Relaxed point defects in Sr3Hf2O7 (Cmc21)

Each is one defect in a periodic cell, named by the atoms that it adds and removes. Nearby atoms may have rearranged, and its site needn't be the most stable one. Unless it was free, the lattice is the bulk crystal's, which may come from another functional.

One O vacancy (Hf16O55Sr24), relaxed in r2SCAN:
95
Lattice="0 -11.5896 0 10.4447 -14.487 -5.7786 10.4447 14.487 5.7786" pbc="T T T"
Sr 10.437 -24.629 -5.663
Sr 10.441 -18.823 -5.642
O 12.718 -14.298 -4.518
O 8.675 -17.2 -4.141
O 12.238 -17.204 -4.146
O 8.653 -11.399 -4.132
O 12.283 -11.413 -4.134
Sr 14.396 -10.117 -3.065
Sr 6.515 -16.019 -2.993
Sr 14.385 -15.994 -3.018
O 10.45 -13.405 -2.976
Sr 6.507 -10.199 -3
O 10.454 -7.611 -2.968
Hf 8.39 -18.847 -2.896
Hf 12.458 -13.065 -2.882
Hf 8.366 -13.046 -2.891
Hf 12.513 -7.249 -2.888
O 6.343 -18.528 -2.791
O 14.56 -18.528 -2.809
O 6.34 -12.712 -2.778
Sr 10.455 -10.146 -2.767
Sr 10.444 -15.967 -2.748
O 8.194 -8.897 -1.651
O 8.174 -14.691 -1.649
O 12.743 -14.672 -1.635
O 12.739 -8.891 -1.636
O 8.686 -11.796 -1.254
O 12.294 -11.795 -1.26
O 8.661 -5.989 -1.26
O 12.242 -5.984 -1.256
Sr 3.94 -10.086 -0.133
Sr 16.944 -10.087 -0.147
O 10.458 -9.797 -0.085
Sr 6.518 -7.188 -0.125
Sr 14.384 -7.189 -0.104
Sr 3.939 -4.291 -0.124
Sr 16.945 -4.288 -0.128
O 10.452 -3.982 -0.094
Sr 6.513 -1.394 -0.114
O 6.357 -10.476 0.017
Hf 8.397 -10.145 -0.02
Hf 12.521 -10.135 -0.001
O 4.114 -7.54 0.034
Hf 2.063 -7.243 -0.003
Hf 18.825 -7.245 0.004
Hf 8.395 -4.344 -0.007
Hf 12.514 -4.343 0.004
Hf 2.064 -1.442 0.001
Sr 14.39 -1.375 -0.011
Hf 18.82 -1.442 0.008
O 16.784 -7.571 0.087
Sr 10.451 -7.241 0.139
O 6.344 -4.667 0.075
O 14.552 -4.681 0.107
O 4.108 -1.78 0.076
O 14.56 -10.441 0.162
O 16.788 -1.793 0.162
Sr 10.454 -1.439 0.153
O 18.606 -5.594 1.241
O 8.185 -2.713 1.246
O 18.613 0.208 1.242
O 12.697 3.092 1.248
O 2.292 -5.61 1.256
O 12.713 -2.719 1.268
O 8.164 3.07 1.256
O 8.671 -5.619 1.624
O 12.219 -5.615 1.632
O 8.651 0.173 1.626
O 12.233 0.171 1.628
Sr 6.57 1.342 2.745
Sr 6.517 -4.384 2.756
Sr 14.38 -4.415 2.786
O 10.448 -1.812 2.825
Sr 14.386 1.386 2.78
O 10.438 3.973 2.835
Hf 8.393 -1.474 2.888
Hf 12.503 -1.46 2.9
Hf 8.377 4.338 2.884
Hf 12.501 4.334 2.886
O 14.548 4.662 2.938
O 6.35 -1.176 2.957
O 14.555 -1.137 2.969
Sr 10.448 1.431 3.024
O 6.345 4.717 2.96
Sr 10.446 7.224 3.033
O 8.13 2.705 4.147
O 12.73 2.703 4.144
O 8.188 8.484 4.14
O 12.71 8.497 4.146
O 8.629 -0.18 4.514
O 12.236 -0.187 4.525
O 8.66 5.603 4.525
O 12.234 5.607 4.52
O 10.448 7.594 5.732
O 10.441 13.393 5.694
